Relaxed point defects in YCuSe2 (P21/c)

Each is one defect in a periodic cell, named by the atoms that it adds and removes. Nearby atoms may have rearranged, and its site needn't be the most stable one. Unless it was free, the lattice is the bulk crystal's, which may come from another functional.

One interstitial H atom (Cu12HSe24Y12, charge +1), loosely relaxed in r2SCAN:
49
Lattice="-6.6229 -7.2908 -0.0347 0.8166 -7.2908 -7.0053 5.8063 -7.2908 7.04" pbc="T T T"
Y -3.853 -14.341 -5.63
Se 0.055 -8.102 -5.466
Y -1.389 -10.61 -4.914
H -4.626 -10.866 -4.545
Cu -0.107 -13.429 -3.843
Cu -0.074 -6.169 -3.754
Se -3.344 -16.247 -3.499
Se -2.476 -12.909 -3.544
Se -3.377 -9 -3.517
Cu 0.924 -8.457 -3.177
Se -0.372 -17.352 -2.057
Y 2.277 -11.28 -2.099
Y -4.284 -11.274 -1.973
Se -0.393 -10.115 -1.98
Se -0.356 -2.855 -1.981
Se 0.825 -13.755 -1.561
Se 0.849 -6.457 -1.539
Y -1.854 -14.907 -1.418
Y -1.823 -7.636 -1.408
Cu -0.539 -19.322 -0.676
Cu -0.423 -12.074 -0.35
Cu -0.444 -4.795 -0.329
Se 2.829 -16.609 0.032
Se -2.759 -12.624 0.016
Se 3.839 -12.592 -0.003
Se -3.773 -9.315 0.014
Se 2.796 -9.291 0.009
Se -2.795 -5.31 -0.035
Cu 0.451 -17.041 0.191
Cu 0.453 -9.818 0.338
Cu 0.473 -2.525 0.334
Y 1.848 -14.284 1.391
Y 1.859 -6.976 1.413
Se -0.811 -15.488 1.532
Se -0.815 -8.134 1.531
Se 0.293 -19.17 1.766
Se 0.433 -11.797 1.957
Se 0.428 -4.489 1.968
Y -2.236 -10.641 2.103
Y 4.249 -10.606 2.096
Cu -0.88 -13.466 3.159
Se 3.372 -12.98 3.487
Se 2.462 -8.943 3.548
Se 3.385 -5.679 3.513
Cu 0.085 -15.73 3.824
Cu 0.132 -8.379 3.785
Y 1.482 -11.284 4.899
Se 0.044 -13.773 5.441
Y 3.997 -7.661 5.643

One interstitial H atom (Cu12HSe24Y12, charge -1), loosely relaxed in r2SCAN:
49
Lattice="-6.6229 -7.2908 -0.0347 0.8166 -7.2908 -7.0053 5.8063 -7.2908 7.04" pbc="T T T"
Y -3.936 -14.271 -5.641
Se 0.018 -8.117 -5.529
Y -1.419 -10.587 -4.932
Cu -0.082 -13.464 -3.884
Cu -0.046 -6.134 -3.84
Se -2.431 -12.925 -3.551
Se -3.32 -16.242 -3.523
Se -3.401 -8.923 -3.502
Cu 0.964 -8.365 -3.256
Se -0.447 -10.002 -2.261
Y -4.331 -11.247 -2.11
Y 2.156 -11.219 -2.026
Se -0.401 -2.832 -1.953
Se -0.396 -17.384 -1.936
Se 0.819 -13.807 -1.613
Se 0.874 -6.452 -1.546
Y -1.817 -14.899 -1.45
Y -1.812 -7.647 -1.443
Cu -0.41 -12.097 -0.358
Cu -0.429 -4.787 -0.356
Cu -0.49 -19.343 -0.326
H 1.019 -11.331 -0.273
Se -2.72 -12.571 -0.025
Se 3.783 -12.571 0.024
Se -3.764 -9.314 0.01
Se 2.899 -9.202 0.027
Se -2.773 -5.329 -0.024
Se 2.798 -16.568 0.056
Cu 0.584 -9.851 0.342
Cu 0.502 -2.533 0.343
Cu 0.451 -17.092 0.372
Y 1.901 -6.975 1.42
Y 1.834 -14.234 1.475
Se -0.743 -8.223 1.481
Se -0.812 -15.416 1.583
Se 0.424 -4.512 1.938
Se 0.425 -19.054 1.974
Y -2.192 -10.669 2.121
Y 4.37 -10.616 2.125
Se 0.387 -11.909 2.332
Cu -0.996 -13.526 3.344
Se 3.421 -12.953 3.526
Se 2.457 -8.977 3.55
Se 3.302 -5.651 3.552
Cu 0.097 -8.438 3.805
Cu 0.069 -15.744 3.87
Y 1.441 -11.309 4.956
Se -0.009 -13.783 5.581
Y 3.936 -7.628 5.669

One interstitial H atom (Cu12HSe24Y12, atomic moments summing to 0.8 μB), loosely relaxed in r2SCAN:
49
Lattice="-6.6229 -7.2908 -0.0347 0.8166 -7.2908 -7.0053 5.8063 -7.2908 7.04" pbc="T T T"
Y -3.953 -14.259 -5.64
Se 0.01 -8.125 -5.482
Y -1.432 -10.605 -4.913
Cu -0.081 -13.465 -3.871
Cu -0.063 -6.136 -3.829
Se -3.347 -16.227 -3.508
Se -2.43 -12.94 -3.547
Se -3.376 -8.928 -3.498
Cu 0.927 -8.389 -3.201
Y -4.338 -11.252 -2.116
Y 2.219 -11.242 -2.07
Se -0.441 -10.031 -2.103
Se -0.394 -17.392 -1.95
Se -0.396 -2.822 -1.953
Se 0.836 -13.813 -1.608
Se 0.85 -6.444 -1.536
Y -1.816 -14.91 -1.441
Y -1.844 -7.612 -1.424
Cu -0.378 -12.1 -0.354
Cu -0.477 -19.359 -0.333
H 1.042 -11.363 -0.253
Cu -0.446 -4.773 -0.346
Se -2.717 -12.559 -0.037
Se 3.797 -12.576 0.018
Se -3.782 -9.299 0.011
Se 2.896 -9.227 0.034
Se -2.791 -5.308 -0.018
Se 2.81 -16.577 0.05
Cu 0.487 -2.519 0.345
Cu 0.461 -17.106 0.358
Cu 0.596 -9.91 0.368
Y 1.901 -6.959 1.408
Y 1.857 -14.259 1.453
Se -0.737 -8.216 1.485
Se -0.801 -15.422 1.568
Se 0.417 -19.06 1.972
Se 0.415 -4.5 1.957
Y -2.261 -10.639 2.129
Y 4.378 -10.617 2.131
Se 0.355 -11.857 2.202
Cu -0.973 -13.517 3.283
Se 3.391 -12.939 3.519
Se 2.462 -8.958 3.544
Se 3.323 -5.651 3.536
Cu 0.098 -8.452 3.796
Cu 0.083 -15.746 3.852
Y 1.459 -11.274 4.948
Se 0.003 -13.762 5.52
Y 3.952 -7.629 5.665
